Relaxed structures: P63/mmc Li3As(10-11) on I-42d CaGeN2(100)

2 cells of Li3As(10-11) on 2 of CaGeN2(100), with [11-2-3] along [011]; the film is strained by +2.6% and +0.0% in the plane and −0.3% along its normal. The learned potential PET-MAD placed the film on the substrate, for up to three pairs of terminations. DFT then relaxed up to 6 Å on each side of the interface, with the rest of the substrate held and the rest of the film rigid, and the same atoms of each slab alone.

The interface (28 As, 28 Ca, 28 Ge, 84 Li and 56 N atoms), relaxed in r2SCAN+rVV10:
224
Lattice="5.4352 7.0669 0 -5.4352 7.0669 0 0 0 56" pbc="T T F"
N 1.674 2.831 7.271
N -2.165 7.132 7.252
N 3.27 7.132 7.252
N 1.674 9.897 7.271
Ca -2.5 5.045 7.988
Ca 2.936 5.045 7.988
Ca -0.014 0.143 8.054
Ca -0.014 7.21 8.054
Ge -2.644 8.629 8.088
Ge 2.791 8.629 8.088
Ge 0.416 3.284 8.428
Ge 0.416 10.351 8.428
N -1.181 2.614 8.911
N -1.181 9.681 8.911
N 0.994 4.641 9.471
N 0.994 11.708 9.471
N -3.591 8.305 9.706
N 1.845 8.305 9.706
N -1.36 6.224 9.956
N 4.075 6.224 9.956
Ca -2.732 10.514 10.818
Ca 2.703 10.514 10.818
Ge -0.032 5.347 10.898
Ge -2.743 7.098 10.875
Ge 2.692 7.098 10.875
Ge -0.032 12.414 10.898
Ca -0.038 1.644 10.994
Ca -0.038 8.711 10.994
N -4.12 6.244 11.811
N 1.315 6.245 11.811
N -0.933 4.351 12.198
N -0.933 11.418 12.198
N -1.814 7.874 12.305
N 3.622 7.875 12.305
N 1.359 2.65 12.678
N 1.359 9.717 12.678
Ca 0 0 13.607
Ge 0 3.533 13.607
Ca -2.718 5.3 13.607
Ca 2.718 5.3 13.607
Ca 0 7.067 13.607
Ge -2.718 8.834 13.607
Ge 2.718 8.834 13.607
Ge 0 10.6 13.607
N -1.359 2.65 14.535
N -1.359 9.717 14.535
N 0.928 4.417 14.966
N -3.646 7.95 14.966
N 1.789 7.95 14.966
N 0.928 11.484 14.966
N -1.359 6.183 15.396
N 4.076 6.184 15.396
Ca 0 1.767 16.324
Ca -2.718 3.533 16.324
Ca 2.718 3.533 16.324
Ge 0 5.3 16.324
Ge -2.718 7.067 16.324
Ge 2.718 7.067 16.324
Ca 0 8.834 16.324
Ge 0 12.367 16.324
N -4.076 6.183 17.253
N 1.359 6.184 17.253
N -0.929 4.417 17.683
N -1.789 7.95 17.683
N 3.646 7.95 17.683
N -0.929 11.484 17.683
N 1.359 2.65 18.113
N 1.359 9.717 18.113
Ca 0 0 19.042
Ge 0 3.533 19.042
Ca -2.718 5.3 19.042
Ca 2.718 5.3 19.042
Ca 0 7.067 19.042
Ge -2.718 8.834 19.042
Ge 2.718 8.834 19.042
Ge 0 10.6 19.042
N -1.359 2.65 19.971
N -1.359 9.717 19.971
N 0.945 4.409 20.41
N -3.674 7.932 20.376
N 1.827 7.91 20.382
N 0.93 11.427 20.43
N -1.307 6.284 20.76
N 4.036 6.027 20.898
Ge -0.01 5.354 21.719
Ge -2.701 7.07 21.704
Ca 0.005 8.707 21.709
Ca 0.09 2.082 21.777
Ca 2.854 3.71 21.773
Ge 2.749 7.074 21.775
Ca 2.664 10.442 21.778
Ge 0.059 12.345 21.793
N -3.979 6.105 22.662
N 1.319 6.273 22.715
N -1.007 4.343 22.898
N -1.78 8.006 23.014
N 3.724 8.129 22.966
N -0.845 11.658 23.355
N 1.466 2.95 23.554
N 1.315 9.602 23.706
Ge -2.815 8.79 24.336
Ca -0.08 13.947 24.335
Ge -0.006 3.867 24.398
Ca -2.655 5.358 24.513
Ge 2.893 8.86 24.461
Ca 2.495 5.217 24.58
Ca 0.073 7.426 24.618
Ge -0.038 10.516 24.62
N -1.247 2.796 25.376
N -3.601 7.539 25.433
N -1.431 9.582 25.371
N 2.249 7.535 25.644
Li 0.404 1.756 26.283
Li -2.289 8.401 26.68
Li -0.178 4.404 26.779
Li -1.672 10.913 26.809
Li -3.714 6.524 27.017
As 3.593 6.915 26.954
As 0.985 11.022 27.028
Li 3.247 9.655 27.072
Li 1.211 8.111 27.207
As -0.858 6.626 27.848
As 1.708 3.037 28.076
Li 1.777 5.628 28.351
Li -0.367 12.615 28.5
Li -0.798 9.322 28.569
Li -2.594 5.062 28.934
Li -0.046 1.61 29.092
Li -2.765 7.977 29.499
Li 0.019 4.388 29.603
Li 3.317 7.413 29.945
Li -0.064 7.162 30.125
Li 2.654 3.681 30.193
Li 0.986 10.732 30.156
As -1.912 2.989 30.587
As -4.628 6.499 30.554
As 1.745 5.81 31.226
As -0.944 9.333 31.205
Li -0.094 1.575 31.78
Li -2.812 5.109 31.78
Li 1.711 8.638 31.77
Li -1.006 12.171 31.77
Li -0.111 4.39 32.333
Li -2.829 7.923 32.333
Li 2.605 3.674 32.892
Li -0.113 7.207 32.892
Li 2.585 6.49 33.447
Li -0.133 10.023 33.447
Li -1.936 2.96 33.455
Li -4.653 6.493 33.455
As 0.774 2.255 34.04
As -1.944 5.788 34.04
As 1.654 8.592 34.56
As -1.063 12.125 34.56
Li 4.367 7.883 35.145
Li 1.649 11.416 35.145
Li -0.156 4.354 35.156
Li -2.874 7.887 35.156
Li 2.544 3.635 35.709
Li -0.173 7.168 35.709
Li 2.543 6.452 36.268
Li -0.175 9.985 36.268
Li 0.72 2.204 36.83
Li -1.998 5.738 36.83
Li 2.522 9.268 36.822
Li -0.195 12.801 36.822
As 0.712 5.033 37.415
As -2.006 8.567 37.415
As 4.31 7.837 37.936
As 1.592 11.37 37.936
Li -1.131 3.594 38.52
Li 2.499 3.599 38.531
Li -3.848 7.128 38.52
Li -0.218 7.132 38.531
Li 2.482 6.413 39.084
Li -0.235 9.946 39.084
Li 2.481 9.23 39.643
Li -0.237 12.763 39.643
Li -0.257 1.446 40.198
Li -2.975 4.979 40.198
Li 0.658 4.983 40.205
Li -2.06 8.516 40.205
As 0.65 7.811 40.79
As -2.068 11.345 40.79
As -1.188 3.548 41.311
As -3.905 7.081 41.311
Li 1.525 2.839 41.896
Li -1.193 6.372 41.896
Li 2.437 6.377 41.906
Li -0.281 9.91 41.906
Li 2.42 9.191 42.459
Li -0.298 12.724 42.459
Li -0.299 1.408 43.018
Li -3.017 4.941 43.018
Li -0.32 4.224 43.573
Li -3.037 7.758 43.573
Li 0.596 7.761 43.581
Li -2.122 11.294 43.581
As 3.326 7.068 44.148
As 0.608 10.601 44.148
As 1.437 2.767 44.641
As -1.281 6.3 44.641
Li 1.468 5.62 45.221
Li -1.249 9.153 45.221
Li 2.46 9.216 45.254
Li -0.258 12.749 45.254
Li -0.319 1.395 45.95
Li -3.036 4.928 45.95
Li -0.335 4.204 46.261
Li -3.052 7.737 46.261
Li 3.168 6.948 46.742
Li 0.451 10.482 46.742
Li 2.276 3.417 46.934
Li -0.441 6.951 46.934
As 3.28 9.828 47.636
As 0.563 13.361 47.636
As 1.462 5.612 47.91
As -1.255 9.146 47.91
Li 1.167 8.203 48.497
Li -1.551 11.736 48.497
Li 4.438 7.902 48.775
Li 1.72 11.435 48.775
Li -0.296 4.188 48.859
Li -3.014 7.721 48.859

The strained slab of P63/mmc Li3As(10-11) alone (28 As and 84 Li atoms), relaxed in r2SCAN+rVV10:
112
Lattice="5.4352 7.0669 0 -5.4352 7.0669 0 0 0 35.84" pbc="T T F"
Li 0.059 1.514 6.735
Li -2.916 5.301 6.718
Li -1.989 8.639 6.782
Li 0.332 4.795 6.861
Li -1.55 11.813 7.02
Li 1.172 8.186 7.089
As 0.84 10.812 7.628
As 3.615 7.309 7.659
As -0.984 6.619 7.939
As 1.774 3.071 7.958
Li 2.825 9.539 8.564
Li 0.015 12.983 8.696
Li 1.907 5.887 8.754
Li -0.822 9.494 8.869
Li -0.077 1.64 9.324
Li -2.76 5.173 9.324
Li -2.818 7.97 9.581
Li -0.041 4.445 9.708
Li 2.605 3.674 10.333
Li -0.121 7.219 10.311
Li 3.542 7.3 10.335
Li 0.884 10.8 10.352
As -1.844 3.06 10.932
As -4.55 6.594 10.948
As 1.716 5.819 11.428
As -0.988 9.361 11.446
Li -0.079 1.603 12.029
Li -2.796 5.137 12.029
Li 1.727 8.666 12.019
Li -0.991 12.199 12.019
Li -0.095 4.417 12.582
Li -2.813 7.951 12.582
Li 2.621 3.701 13.141
Li -0.097 7.235 13.141
Li -1.92 2.987 13.703
Li -4.638 6.521 13.703
Li 2.6 6.518 13.696
Li -0.117 10.051 13.696
As 0.79 2.283 14.289
As -1.928 5.816 14.289
As 1.67 8.619 14.809
As -1.048 12.153 14.809
Li -0.141 4.381 15.405
Li -2.858 7.915 15.405
Li 4.382 7.911 15.394
Li 1.665 11.444 15.394
Li 2.56 3.662 15.957
Li -0.158 7.196 15.957
Li 2.558 6.479 16.516
Li -0.159 10.013 16.516
Li 0.736 2.232 17.079
Li -1.982 5.766 17.079
Li 2.538 9.296 17.071
Li -0.18 12.829 17.071
As 0.727 5.061 17.664
As -1.99 8.594 17.664
As 4.325 7.864 18.184
As 1.608 11.398 18.184
Li -1.115 3.622 18.769
Li 2.515 3.626 18.78
Li -3.833 7.155 18.769
Li -0.203 7.16 18.78
Li 2.498 6.44 19.333
Li -0.22 9.974 19.333
Li 2.496 9.258 19.892
Li -0.221 12.791 19.892
Li -0.242 1.474 20.447
Li -2.959 5.007 20.447
Li 0.673 5.01 20.454
Li -2.044 8.544 20.454
As 0.665 7.839 21.039
As -2.052 11.373 21.039
As -1.172 3.576 21.56
As -3.89 7.109 21.56
Li 1.54 2.867 22.145
Li -1.177 6.4 22.145
Li 2.453 6.405 22.155
Li -0.265 9.938 22.155
Li 2.436 9.219 22.708
Li -0.282 12.752 22.708
Li -0.284 1.435 23.267
Li -3.001 4.969 23.267
Li -0.304 4.252 23.822
Li -3.022 7.785 23.822
Li 0.611 7.789 23.829
Li -2.106 11.322 23.829
As 3.341 7.096 24.397
As 0.624 10.629 24.397
As 1.452 2.794 24.89
As -1.265 6.328 24.89
Li 1.484 5.648 25.47
Li -1.234 9.181 25.47
Li 2.476 9.243 25.503
Li -0.242 12.777 25.503
Li -0.303 1.423 26.199
Li -3.021 4.956 26.199
Li -0.319 4.232 26.51
Li -3.037 7.765 26.51
Li 3.184 6.976 26.99
Li 0.466 10.509 26.99
Li 2.292 3.445 27.183
Li -0.426 6.979 27.183
As -2.139 2.788 27.885
As -4.857 6.322 27.885
As 1.478 5.64 28.159
As -1.24 9.173 28.159
Li 1.182 8.231 28.746
Li -1.535 11.764 28.746
Li 4.453 7.93 29.024
Li 1.736 11.463 29.024
Li -0.281 4.216 29.108
Li -2.998 7.749 29.108

The interface (28 As, 28 Ca, 28 Ge, 84 Li and 56 N atoms), relaxed in r2SCAN+rVV10:
224
Lattice="5.4352 7.0669 0 -5.4352 7.0669 0 0 0 56" pbc="T T F"
N 1.674 2.831 6.792
N -2.165 7.132 6.772
N 3.27 7.132 6.772
N 1.674 9.897 6.792
Ca -2.5 5.045 7.508
Ca 2.936 5.045 7.508
Ca -0.014 0.143 7.575
Ca -0.014 7.21 7.575
Ge -2.644 8.629 7.608
Ge 2.791 8.629 7.608
Ge 0.416 3.284 7.948
Ge 0.416 10.351 7.948
N -1.181 2.614 8.431
N -1.181 9.681 8.431
N 0.994 4.641 8.991
N 0.994 11.708 8.991
N -3.591 8.305 9.226
N 1.845 8.305 9.226
N -1.36 6.224 9.477
N 4.075 6.224 9.477
Ca -2.732 10.514 10.338
Ca 2.703 10.514 10.338
Ge -0.032 5.347 10.418
Ge -2.743 7.098 10.396
Ge 2.692 7.098 10.396
Ge -0.032 12.414 10.418
Ca -0.038 1.644 10.514
Ca -0.038 8.711 10.514
N -4.12 6.244 11.331
N 1.315 6.245 11.331
N -0.933 4.351 11.718
N -0.933 11.418 11.718
N -1.814 7.874 11.826
N 3.622 7.875 11.826
N 1.359 2.65 12.199
N 1.359 9.717 12.199
Ca 0 0 13.127
Ge 0 3.533 13.127
Ca -2.718 5.3 13.127
Ca 2.718 5.3 13.127
Ca 0 7.067 13.127
Ge -2.718 8.834 13.127
Ge 2.718 8.834 13.127
Ge 0 10.6 13.127
N -1.359 2.65 14.056
N -1.359 9.717 14.056
N 0.928 4.417 14.486
N -3.646 7.95 14.486
N 1.789 7.95 14.486
N 0.928 11.484 14.486
N -1.359 6.183 14.916
N 4.076 6.184 14.916
Ca 0 1.767 15.845
Ca -2.718 3.533 15.845
Ca 2.718 3.533 15.845
Ge 0 5.3 15.845
Ge -2.718 7.067 15.845
Ge 2.718 7.067 15.845
Ca 0 8.834 15.845
Ge 0 12.367 15.845
N -4.076 6.183 16.773
N 1.359 6.184 16.773
N -0.929 4.417 17.204
N -1.789 7.95 17.204
N 3.646 7.95 17.204
N -0.929 11.484 17.204
N 1.359 2.65 17.634
N 1.359 9.717 17.634
Ca 0 0 18.562
Ge 0 3.533 18.562
Ca -2.718 5.3 18.562
Ca 2.718 5.3 18.562
Ca 0 7.067 18.562
Ge -2.718 8.834 18.562
Ge 2.718 8.834 18.562
Ge 0 10.6 18.562
N -1.359 2.65 19.491
N -1.359 9.717 19.491
N 0.907 4.392 19.95
N -3.671 7.897 19.851
N 1.789 7.909 19.864
N 0.913 11.499 19.958
N 4.112 6.237 20.352
N -1.336 6.294 20.387
Ge 2.712 7.06 21.238
Ca 0.009 1.604 21.259
Ge -0.017 5.328 21.271
Ge -2.762 7.124 21.273
Ca 0.011 8.495 21.32
Ca 2.674 10.49 21.262
Ca -2.693 10.564 21.313
Ge 0.009 12.438 21.314
N 1.336 6.212 22.146
N -4.13 6.303 22.261
N -1.99 8.427 22.37
N 3.511 8.197 22.479
N -1.079 4.512 22.606
N -1.082 11.728 22.737
N 1.268 9.947 23.168
N 1.291 2.827 23.382
Ge -0.36 10.438 23.738
Ge -0.371 3.38 23.783
Ge 2.476 8.697 23.919
Ge -2.754 8.684 23.996
Ca 2.228 5.355 24.063
Ca -3.009 5.14 24.158
Ca -0.102 0.449 24.63
N -1.536 2.588 24.861
N -1.409 9.69 24.986
N -3.17 7.31 25.06
N 1.882 7.496 25.126
Ca -0.447 7.418 25.754
Li 2.7 8.96 26.334
Li -2.87 9.753 26.5
Li -0.846 3.244 26.681
Li 2.547 6.596 26.698
Li -0.41 10.278 26.674
Li -3.517 6.918 26.926
As 1.924 11.19 27.385
As 1.069 4.741 27.581
As 4.688 7.634 27.593
As -1.574 8.371 28.211
Li -1.564 5.535 28.417
Li 0.137 12.57 28.515
Li 1.091 1.971 28.649
Li 3.143 9.253 28.822
Li 2.941 6.217 29.188
Li 0.374 9.703 29.165
Li 0.177 7.033 29.608
Li -2.35 10.385 29.624
Li 0.308 4.178 30.115
Li 1.988 11.35 30.219
Li -2.493 7.632 30.313
Li 4.807 7.598 30.283
As -0.659 11.926 30.843
As 2.051 8.356 30.855
As -1.506 5.533 31.326
As 1.167 2.075 31.353
Li -1.531 2.759 31.936
Li -4.249 6.293 31.936
Li 2.992 6.288 31.947
Li 0.274 9.822 31.947
Li 0.291 7.008 32.5
Li -2.427 10.541 32.5
Li 0.293 4.19 33.059
Li -2.425 7.724 33.059
Li 0.313 1.374 33.614
Li -2.404 4.908 33.614
Li 2.116 8.438 33.621
Li -0.602 11.971 33.621
As 2.124 5.609 34.206
As -0.594 9.142 34.206
As -1.474 2.806 34.727
As -4.192 6.339 34.727
Li 0.336 7.044 35.322
Li 3.966 7.048 35.312
Li -2.381 10.577 35.322
Li 1.249 10.581 35.312
Li 0.353 4.229 35.875
Li -2.364 7.763 35.875
Li 0.355 1.412 36.434
Li -2.363 4.946 36.434
Li 2.178 5.659 36.997
Li -0.54 9.193 36.997
Li 3.093 9.196 36.989
Li 0.375 12.73 36.989
As -0.532 6.364 37.582
As -3.249 9.898 37.582
As 4.023 7.094 38.102
As 1.306 10.628 38.102
Li 0.399 4.265 38.698
Li -2.319 7.799 38.698
Li 1.311 7.803 38.687
Li -1.407 11.336 38.687
Li 0.415 1.451 39.251
Li -2.302 4.985 39.251
Li 3.135 9.234 39.809
Li 0.417 12.768 39.809
Li -0.478 6.415 40.372
Li 3.155 6.418 40.364
Li -3.195 9.948 40.372
Li 0.438 9.951 40.364
As -0.469 3.586 40.957
As -3.187 7.119 40.957
As 1.368 7.849 41.478
As -1.35 11.383 41.478
Li 0.461 1.487 42.073
Li -2.257 5.021 42.073
Li 1.373 5.025 42.062
Li -1.345 8.558 42.062
Li 3.195 9.273 42.626
Li 0.478 12.807 42.626
Li 3.197 6.456 43.185
Li 0.479 9.989 43.185
Li -0.415 3.636 43.747
Li -3.133 7.17 43.747
Li 0.5 7.173 43.74
Li -2.218 10.707 43.74
As -0.411 0.813 44.304
As -3.128 4.347 44.304
As 1.405 5.051 44.819
As -1.313 8.585 44.819
Li 1.489 2.295 45.318
Li -1.228 5.829 45.318
Li 3.179 9.273 45.37
Li 0.462 12.806 45.37
Li 3.2 6.465 46.009
Li 0.482 9.998 46.009
Li 0.287 4.191 46.851
Li 0.476 7.178 46.893
Li -2.43 7.724 46.851
Li -2.242 10.711 46.893
Li -0.323 0.881 46.966
Li -3.041 4.414 46.966
As 2.385 8.677 47.657
As -0.333 12.21 47.657
As 1.416 2.236 48.276
As -1.301 5.77 48.276
Li -1.262 2.975 48.719
Li -3.979 6.509 48.719
Li 3.556 6.768 48.794
Li 0.838 10.302 48.794
Li 0.817 4.585 49.312
Li -1.901 8.118 49.312

The strained slab of P63/mmc Li3As(10-11) alone (28 As and 84 Li atoms), relaxed in r2SCAN+rVV10:
112
Lattice="5.4352 7.0669 0 -5.4352 7.0669 0 0 0 36" pbc="T T F"
Li 2.814 8.976 6.425
Li 2.933 6 6.884
Li -0.047 9.747 6.897
Li -3.674 6.763 7.034
Li -3.158 9.976 6.976
Li -0.715 3.38 7.303
As 4.661 7.698 7.605
As 2.008 11.06 7.602
As -1.712 8.343 8.132
As 1.172 4.784 8.16
Li -1.539 5.651 8.478
Li 0.077 12.492 8.625
Li 1.077 1.862 8.954
Li 3.016 9.125 8.982
Li 2.872 6.261 9.461
Li 0.236 9.697 9.455
Li 0.241 6.951 9.666
Li -2.469 10.497 9.709
Li 0.273 4.162 10.43
Li 2.036 11.314 10.374
Li 4.767 7.58 10.501
Li -2.421 7.687 10.455
As -0.665 11.902 10.995
As 2.014 8.327 11.061
As -1.542 5.563 11.53
As 1.148 2.009 11.563
Li -1.55 2.73 12.124
Li -4.268 6.263 12.124
Li 2.973 6.259 12.134
Li 0.255 9.792 12.134
Li 0.272 6.978 12.687
Li -2.446 10.512 12.687
Li 0.273 4.161 13.246
Li -2.444 7.694 13.246
Li 0.294 1.345 13.801
Li -2.424 4.878 13.801
Li 2.096 8.408 13.809
Li -0.621 11.942 13.809
As 2.105 5.58 14.394
As -0.613 9.113 14.394
As -1.493 2.776 14.915
As -4.211 6.31 14.915
Li 0.317 7.014 15.51
Li 3.947 7.019 15.499
Li -2.4 10.548 15.51
Li 1.229 10.552 15.499
Li 0.334 4.2 16.063
Li -2.384 7.734 16.063
Li 0.336 1.383 16.622
Li -2.382 4.916 16.622
Li 2.159 5.63 17.184
Li -0.559 9.164 17.184
Li 3.074 9.167 17.177
Li 0.356 12.7 17.177
As -0.551 6.335 17.769
As -3.268 9.868 17.769
As 4.004 7.065 18.29
As 1.286 10.598 18.29
Li 0.379 4.236 18.885
Li -2.338 7.769 18.885
Li 1.292 7.774 18.875
Li -1.426 11.307 18.875
Li 0.396 1.422 19.438
Li -2.321 4.955 19.438
Li 3.115 9.205 19.997
Li 0.398 12.738 19.997
Li -0.497 6.385 20.559
Li 3.136 6.389 20.552
Li -3.214 9.919 20.559
Li 0.418 9.922 20.552
As -0.489 3.557 21.145
As -3.206 7.09 21.145
As 1.349 7.82 21.665
As -1.369 11.354 21.665
Li 1.354 4.995 22.25
Li -1.364 8.529 22.25
Li 0.442 1.458 22.26
Li -2.276 4.991 22.26
Li 3.176 9.244 22.813
Li 0.458 12.777 22.813
Li 3.178 6.427 23.372
Li 0.46 9.96 23.372
Li -0.435 3.607 23.935
Li -3.152 7.14 23.935
Li 0.481 7.144 23.927
Li -2.237 10.677 23.927
As -0.43 0.784 24.492
As -3.148 4.317 24.492
As 1.385 5.022 25.007
As -1.332 8.555 25.007
Li 1.47 2.266 25.506
Li -1.248 5.799 25.506
Li 3.16 9.243 25.557
Li 0.442 12.777 25.557
Li 3.18 6.435 26.196
Li 0.463 9.969 26.196
Li 0.268 4.162 27.038
Li -2.449 7.695 27.038
Li 0.457 7.148 27.081
Li -2.261 10.681 27.081
Li -0.342 0.852 27.153
Li -3.06 4.385 27.153
As 2.365 8.648 27.844
As -0.352 12.181 27.844
As 1.397 2.207 28.464
As -1.321 5.74 28.464
Li -1.281 2.946 28.907
Li -3.999 6.479 28.907
Li 3.537 6.739 28.982
Li 0.819 10.272 28.982
Li 0.798 4.556 29.499
Li -1.92 8.089 29.499

The interface (28 As, 28 Ca, 28 Ge, 84 Li and 56 N atoms), relaxed in r2SCAN+rVV10:
224
Lattice="5.4352 7.0669 0 -5.4352 7.0669 0 0 0 57.6" pbc="T T F"
N 1.674 2.831 7.223
N -2.165 7.132 7.204
N 3.27 7.132 7.204
N 1.674 9.897 7.223
Ca -2.5 5.045 7.94
Ca 2.936 5.045 7.94
Ca -0.014 0.143 8.007
Ca -0.014 7.21 8.007
Ge -2.644 8.629 8.04
Ge 2.791 8.629 8.04
Ge 0.416 3.284 8.38
Ge 0.416 10.351 8.38
N -1.181 2.614 8.863
N -1.181 9.681 8.863
N 0.994 4.641 9.423
N 0.994 11.708 9.423
N -3.591 8.305 9.658
N 1.845 8.305 9.658
N -1.36 6.224 9.908
N 4.075 6.224 9.908
Ge -2.743 7.098 10.827
Ge 2.692 7.098 10.827
Ca -2.732 10.514 10.77
Ca 2.703 10.514 10.77
Ca -0.038 1.644 10.946
Ge -0.032 5.347 10.85
Ca -0.038 8.711 10.946
Ge -0.032 12.414 10.85
N -4.12 6.244 11.763
N 1.315 6.245 11.763
N -0.933 4.351 12.15
N -0.933 11.418 12.15
N -1.814 7.874 12.257
N 3.622 7.875 12.257
N 1.359 2.65 12.63
N 1.359 9.717 12.63
Ca 0 0 13.559
Ge 0 3.533 13.559
Ca -2.718 5.3 13.559
Ca 2.718 5.3 13.559
Ca 0 7.067 13.559
Ge -2.718 8.834 13.559
Ge 2.718 8.834 13.559
Ge 0 10.6 13.559
N -1.359 2.65 14.488
N -1.359 9.717 14.488
N 0.928 4.417 14.918
N -3.646 7.95 14.918
N 1.789 7.95 14.918
N 0.928 11.484 14.918
N -1.359 6.183 15.348
N 4.076 6.184 15.348
Ca 0 1.767 16.277
Ca -2.718 3.533 16.277
Ca 2.718 3.533 16.277
Ge 0 5.3 16.277
Ge -2.718 7.067 16.277
Ge 2.718 7.067 16.277
Ca 0 8.834 16.277
Ge 0 12.367 16.277
N -4.076 6.183 17.205
N 1.359 6.184 17.205
N -0.929 4.417 17.635
N -1.789 7.95 17.635
N 3.646 7.95 17.635
N -0.929 11.484 17.635
N 1.359 2.65 18.066
N 1.359 9.717 18.066
Ca 0 0 18.994
Ge 0 3.533 18.994
Ca -2.718 5.3 18.994
Ca 2.718 5.3 18.994
Ca 0 7.067 18.994
Ge -2.718 8.834 18.994
Ge 2.718 8.834 18.994
Ge 0 10.6 18.994
N -1.359 2.65 19.923
N -1.359 9.717 19.923
N -3.64 7.92 20.332
N 1.791 7.917 20.31
N 0.954 4.342 20.414
N 0.94 11.438 20.375
N -1.378 6.016 20.768
N 4.097 6.161 20.777
Ca 0.042 1.954 21.679
Ca -2.606 3.716 21.722
Ge -2.666 7.036 21.657
Ge 2.755 7.101 21.663
Ca 0.145 9.053 21.703
Ca -2.678 10.424 21.724
Ge 0.028 12.375 21.713
Ge 0.048 5.311 21.761
N -4.013 6.145 22.647
N 1.374 6.286 22.646
N -1.669 8.085 22.792
N 3.725 8.064 22.93
N -0.916 11.346 22.971
N -0.84 4.398 23.142
N 1.432 2.575 23.652
N 1.537 9.985 23.727
Ca 2.826 5.417 24.291
Ge -2.546 8.652 24.31
Ca 0.301 0.423 24.377
Ge 2.911 8.869 24.38
Ca -2.794 5.142 24.52
Ca 0.063 7.236 24.533
Ge -0.08 10.624 24.451
Ge 0.169 3.698 24.629
N -1.115 9.338 25.266
N -1.147 2.539 25.415
N -3.016 7.279 25.468
N 2.303 7.485 25.498
As -0.325 12.296 26.39
Li 4.133 7.926 26.601
Li -2.084 8.389 26.702
Li -0.337 9.793 26.921
Li 2.242 6.052 27.004
Li -3.911 6.71 27.113
As 1.673 8.426 27.124
Li -1.774 3.16 27.165
Li 1.3 10.942 28.102
Li 0.378 3.978 28.548
Li 0.221 7.127 28.572
Li -1.499 11.501 28.61
Li 3.177 7.694 28.978
As 0.308 1.306 29.223
As -2.218 5.018 29.189
Li -2.569 7.605 29.395
As -0.671 9.289 29.708
As 2.056 5.565 29.829
Li -4.426 6.094 30.173
Li 2.098 2.871 30.342
Li -1.339 2.868 30.366
Li -0.469 5.967 30.614
Li 1.292 10.476 30.912
Li 4.015 6.873 31.122
Li 1.254 7.717 31.383
Li -1.455 11.175 31.49
Li 1.291 4.886 32.043
Li -1.427 8.419 32.043
Li 0.375 1.349 32.05
Li -2.342 4.882 32.05
As 3.101 9.121 32.636
As 0.384 12.654 32.636
As -0.497 6.317 33.156
As -3.214 9.851 33.156
Li -0.492 3.493 33.741
Li -3.209 7.026 33.741
Li 4.031 7.022 33.752
Li 1.314 10.555 33.752
Li 1.331 7.741 34.304
Li -1.387 11.275 34.304
Li 1.332 4.924 34.864
Li -1.385 8.457 34.864
Li 1.353 2.108 35.418
Li -1.365 5.641 35.418
Li 3.155 9.171 35.426
Li 0.438 12.705 35.426
As 3.163 6.342 36.011
As 0.446 9.876 36.011
As -0.435 3.539 36.532
As -3.152 7.072 36.532
Li -0.429 0.714 37.116
Li -3.147 4.248 37.116
Li 1.376 7.777 37.127
Li -1.342 11.31 37.127
Li 1.393 4.963 37.68
Li -1.325 8.496 37.68
Li 1.394 2.146 38.239
Li -1.323 5.679 38.239
Li -1.303 2.863 38.794
Li -4.02 6.396 38.794
Li 3.217 6.393 38.801
Li 0.5 9.926 38.801
As 0.508 7.098 39.386
As -2.21 10.631 39.386
As -0.372 0.761 39.907
As -3.09 4.294 39.907
Li 1.438 4.999 40.502
Li -1.279 8.532 40.502
Li 2.35 8.537 40.492
Li -0.367 12.07 40.492
Li 1.455 2.185 41.055
Li -1.263 5.718 41.055
Li -1.261 2.901 41.614
Li -3.979 6.434 41.614
Li 0.562 7.148 42.177
Li 4.195 7.152 42.169
Li -2.156 10.682 42.177
Li 1.477 10.685 42.169
As 0.57 4.319 42.762
As -2.147 7.853 42.762
As 2.407 8.583 43.282
As -0.31 12.116 43.282
Li 1.5 2.221 43.878
Li -1.217 5.754 43.878
Li 2.413 5.758 43.867
Li -0.305 9.292 43.867
Li -1.199 2.944 44.411
Li -3.916 6.477 44.411
Li 4.246 7.202 44.953
Li 1.528 10.735 44.953
Li 0.605 4.358 45.501
Li -2.113 7.891 45.501
Li 1.587 7.948 45.532
Li -1.131 11.481 45.532
As 0.638 1.549 46.114
As -2.079 5.082 46.114
As 2.4 5.758 46.679
As -0.318 9.291 46.679
Li -0.191 6.558 46.891
Li -2.909 10.091 46.891
Li -1.128 2.998 47.23
Li -3.845 6.532 47.23
Li 4.237 7.196 47.736
Li 1.52 10.729 47.736
Li 1.639 8.011 48.276
Li -1.079 11.544 48.276
Li 0.521 1.442 48.944
Li -2.197 4.976 48.944
As 3.408 9.368 49.42
As 0.69 12.902 49.42
Li 4.245 7.202 50.535
Li 1.527 10.736 50.535
